Relaxed crystal structures

GdCo3 (R-3m), relaxed in r2SCAN:
{"group": "R-3m", "cell": {"a": 5.06, "c": 24.141}, "sites": [["Gd", "3a", 0, 0, 0], ["Gd", "6c", 0, 0, 0.1419], ["Co", "3b", 0, 0, 0.5], ["Co", "6c", 0, 0, 0.3271], ["Co", "18h", 0.1745, 0.8255, 0.2534]]}
